Relaxed crystal structures

Mg3CdS4 (Cmmm), relaxed in r2SCAN+rVV10:
{"group": "Cmmm", "cell": {"a": 10.523, "b": 7.44, "c": 3.719}, "sites": [["Cd", "2a", 0, 0, 0], ["Mg", "2b", 0.5, 0, 0], ["Mg", "4f", 0.25, 0.25, 0.5], ["S", "4g", 0.2543, 0, 0], ["S", "4j", 0, 0.2586, 0.5]]}

Li4CdTe3 (C2221), relaxed in r2SCAN+rVV10:
{"group": "C222_1", "cell": {"a": 19.373, "b": 6.55, "c": 6.519}, "sites": [["Cd", "4a", 0.9226, 0, 0], ["Li", "4a", 0.2441, 0, 0], ["Li", "4a", 0.411, 0, 0], ["Li", "4a", 0.5857, 0, 0], ["Li", "4a", 0.7505, 0, 0], ["Te", "4b", 0, 0.268, 0.25], ["Te", "8c", 0.1683, 0.7478, 0.2576]]}

CdZn3S4 (Pmn21), relaxed in r2SCAN+rVV10:
{"group": "Pmn2_1", "cell": {"a": 7.752, "b": 6.706, "c": 6.353}, "sites": [["Cd", "2a", 0, 0.8355, 0], ["Zn", "2a", 0, 0.1742, 0.4989], ["Zn", "4b", 0.2509, 0.3358, -0.0026], ["S", "2a", 0, 0.8391, 0.3982], ["S", "2a", 0, 0.1895, 0.8652], ["S", "4b", 0.2634, 0.658, 0.8637]]}

CdBe3Te4 (Pmn21), relaxed in r2SCAN+rVV10:
{"group": "Pmn2_1", "cell": {"a": 8.26, "b": 7.123, "c": 6.805}, "sites": [["Cd", "2a", 0, 0.8368, 0], ["Be", "2a", 0, 0.1794, 0.4941], ["Be", "4b", 0.2511, 0.3369, -0.0063], ["Te", "2a", 0, 0.8434, 0.4085], ["Te", "2a", 0, 0.2039, 0.8551], ["Te", "4b", 0.2717, 0.6522, 0.8547]]}

CdBe3Se4 (Pmn21), relaxed in r2SCAN+rVV10:
{"group": "Pmn2_1", "cell": {"a": 7.609, "b": 6.549, "c": 6.246}, "sites": [["Cd", "2a", 0, 0.8376, 0], ["Be", "2a", 0, 0.1824, 0.4942], ["Be", "4b", 0.2508, 0.3382, -0.0061], ["Se", "2a", 0, 0.8449, 0.4164], ["Se", "2a", 0, 0.2112, 0.8534], ["Se", "4b", 0.2756, 0.6495, 0.8527]]}

CdBe3Se4 (P21), relaxed in r2SCAN+rVV10:
{"group": "P2_1", "cell": {"a": 15.205, "b": 6.214, "c": 6.558, "beta": 90.08}, "sites": [["Cd", "2a", 0.6867, 0, 0.0831], ["Be", "2a", 0.8033, -0.0001, 0.5867], ["Be", "2a", 0.9372, 0.0009, 0.0702], ["Cd", "2a", 0.0667, -0.0045, 0.5888], ["Be", "2a", 0.1896, 0.0001, 0.0906], ["Be", "2a", 0.3213, -0.0013, 0.5686], ["Be", "2a", 0.4363, -0.0027, 0.0845], ["Be", "2a", 0.5559, -0.0059, 0.5863], ["Se", "2a", 0.6884, 0.4209, 0.0919], ["Se", "2a", 0.7922, 0.3591, 0.5996], ["Se", "2a", 0.9349, 0.3588, 0.0334], ["Se", "2a", 0.081, 0.4158, 0.6047], ["Se", "2a", 0.173, 0.3582, 0.1075], ["Se", "2a", 0.3198, 0.3595, 0.54], ["Se", "2a", 0.4552, 0.3574, 0.0996], ["Se", "2a", 0.5594, 0.3633, 0.592]]}

CdBe3Se4 (Pna21), relaxed in r2SCAN+rVV10:
{"group": "Pna2_1", "cell": {"a": 6.559, "b": 15.257, "c": 6.183}, "sites": [["Cd", "4a", 0.0898, 0.9322, 0], ["Be", "4a", 0.5845, 0.8149, 0.0038], ["Be", "4a", 0.5734, 0.0681, 0.0062], ["Be", "4a", 0.0861, 0.1992, 0.0055], ["Se", "4a", 0.0969, 0.9187, 0.4235], ["Se", "4a", 0.5916, 0.8144, 0.3708], ["Se", "4a", 0.5321, 0.0591, 0.3655], ["Se", "4a", 0.1066, 0.2076, 0.3687]]}

CdBe3S4 (P21), relaxed in r2SCAN+rVV10:
{"group": "P2_1", "cell": {"a": 14.426, "b": 5.879, "c": 6.22, "beta": 90.12}, "sites": [["Cd", "2a", 0.6868, 0, 0.0835], ["Be", "2a", 0.8026, 0.0009, 0.5867], ["Be", "2a", 0.9371, 0.002, 0.0688], ["Cd", "2a", 0.0674, -0.005, 0.5891], ["Be", "2a", 0.1898, 0.0014, 0.0916], ["Be", "2a", 0.3221, 0, 0.5668], ["Be", "2a", 0.4364, -0.0015, 0.0843], ["Be", "2a", 0.5553, -0.0058, 0.5871], ["S", "2a", 0.6885, 0.4263, 0.0927], ["S", "2a", 0.7902, 0.3592, 0.6013], ["S", "2a", 0.9348, 0.359, 0.0287], ["S", "2a", 0.0826, 0.4213, 0.6069], ["S", "2a", 0.1717, 0.3582, 0.1103], ["S", "2a", 0.3205, 0.3597, 0.5356], ["S", "2a", 0.4568, 0.3572, 0.1007], ["S", "2a", 0.5591, 0.3638, 0.5928]]}

CdBe3S4 (P21), relaxed in r2SCAN+rVV10:
{"group": "P2_1", "cell": {"a": 28.927, "b": 5.867, "c": 6.218, "beta": 90.05}, "sites": [["Cd", "2a", 0.6525, 0, 0.0848], ["Be", "2a", 0.7097, 0, 0.5863], ["Be", "2a", 0.7761, 0.0007, 0.0681], ["Cd", "2a", 0.8425, -0.0085, 0.586], ["Be", "2a", 0.9012, 0.0002, 0.0888], ["Be", "2a", 0.968, 0.0006, 0.5703], ["Cd", "2a", 0.0347, -0.0089, 0.0863], ["Be", "2a", 0.0931, 0.0002, 0.5892], ["Be", "2a", 0.1608, 0.0007, 0.0707], ["Cd", "2a", 0.2254, -0.0072, 0.5899], ["Be", "2a", 0.2873, 0.0002, 0.0929], ["Be", "2a", 0.3528, -0.0002, 0.5686], ["Be", "2a", 0.4112, -0.0015, 0.0847], ["Be", "2a", 0.4704, -0.0079, 0.5818], ["Be", "2a", 0.5268, -0.0075, 0.0818], ["Be", "2a", 0.5862, -0.0059, 0.5867], ["S", "2a", 0.6514, 0.4259, 0.091], ["S", "2a", 0.7032, 0.3586, 0.5996], ["S", "2a", 0.7751, 0.3579, 0.0271], ["S", "2a", 0.8497, 0.4196, 0.605], ["S", "2a", 0.8938, 0.3578, 0.1079], ["S", "2a", 0.9686, 0.3577, 0.5299], ["S", "2a", 0.0413, 0.4201, 0.1043], ["S", "2a", 0.0863, 0.3577, 0.6082], ["S", "2a", 0.1605, 0.3579, 0.0308], ["S", "2a", 0.2329, 0.4203, 0.607], ["S", "2a", 0.2777, 0.3567, 0.1111], ["S", "2a", 0.3517, 0.3592, 0.5356], ["S", "2a", 0.4187, 0.3597, 0.0999], ["S", "2a", 0.4711, 0.3651, 0.5917], ["S", "2a", 0.5318, 0.3639, 0.0893], ["S", "2a", 0.588, 0.3642, 0.5885]]}

CdBe3Se4 (P21), relaxed in HSEsol:
{"group": "P2_1", "cell": {"a": 15.111, "b": 6.179, "c": 6.516, "beta": 90.07}, "sites": [["Cd", "2a", 0.6866, 0, 0.0834], ["Be", "2a", 0.8034, -0.0004, 0.5866], ["Be", "2a", 0.9372, 0.0004, 0.0705], ["Cd", "2a", 0.0669, -0.0035, 0.5893], ["Be", "2a", 0.1897, -0.0003, 0.0908], ["Be", "2a", 0.3213, -0.0016, 0.5692], ["Be", "2a", 0.4363, -0.003, 0.0848], ["Be", "2a", 0.5559, -0.0058, 0.5865], ["Se", "2a", 0.6882, 0.4201, 0.0913], ["Se", "2a", 0.7924, 0.3591, 0.5989], ["Se", "2a", 0.9349, 0.3587, 0.0341], ["Se", "2a", 0.0806, 0.4154, 0.6038], ["Se", "2a", 0.1734, 0.3582, 0.1069], ["Se", "2a", 0.3198, 0.3595, 0.5405], ["Se", "2a", 0.4549, 0.3574, 0.0992], ["Se", "2a", 0.5595, 0.3635, 0.5916]]}

CdBe3Se4 (Pna21), relaxed in r2SCAN+rVV10:
{"group": "Pna2_1", "cell": {"a": 6.562, "b": 30.404, "c": 6.214}, "sites": [["Cd", "4a", 0.5816, 0.8441, 0], ["Cd", "4a", 0.0897, 0.0342, -0.0038], ["Be", "4a", 0.0828, 0.7802, -0.0038], ["Be", "4a", 0.0864, 0.9028, -0.0003], ["Be", "4a", 0.5702, 0.9692, 0.001], ["Be", "4a", 0.5919, 0.0959, -0.0002], ["Be", "4a", 0.071, 0.1612, -0.0009], ["Be", "4a", 0.5871, 0.2205, -0.001], ["Se", "4a", 0.0867, 0.7786, 0.3642], ["Se", "4a", 0.5892, 0.8422, 0.421], ["Se", "4a", 0.0984, 0.8954, 0.3584], ["Se", "4a", 0.5329, 0.9666, 0.3589], ["Se", "4a", 0.1047, 0.0394, 0.4169], ["Se", "4a", 0.6079, 0.0858, 0.3572], ["Se", "4a", 0.0423, 0.1579, 0.3596], ["Se", "4a", 0.6059, 0.2265, 0.3611]]}

CdBe3Se4 (I-42m), relaxed in r2SCAN+rVV10:
{"group": "I-42m", "cell": {"a": 5.415, "c": 10.637}, "sites": [["Cd", "2a", 0, 0, 0], ["Be", "2b", 0, 0, 0.5], ["Be", "4d", 0, 0.5, 0.25], ["Se", "8i", 0.2782, 0.2782, 0.1366]]}
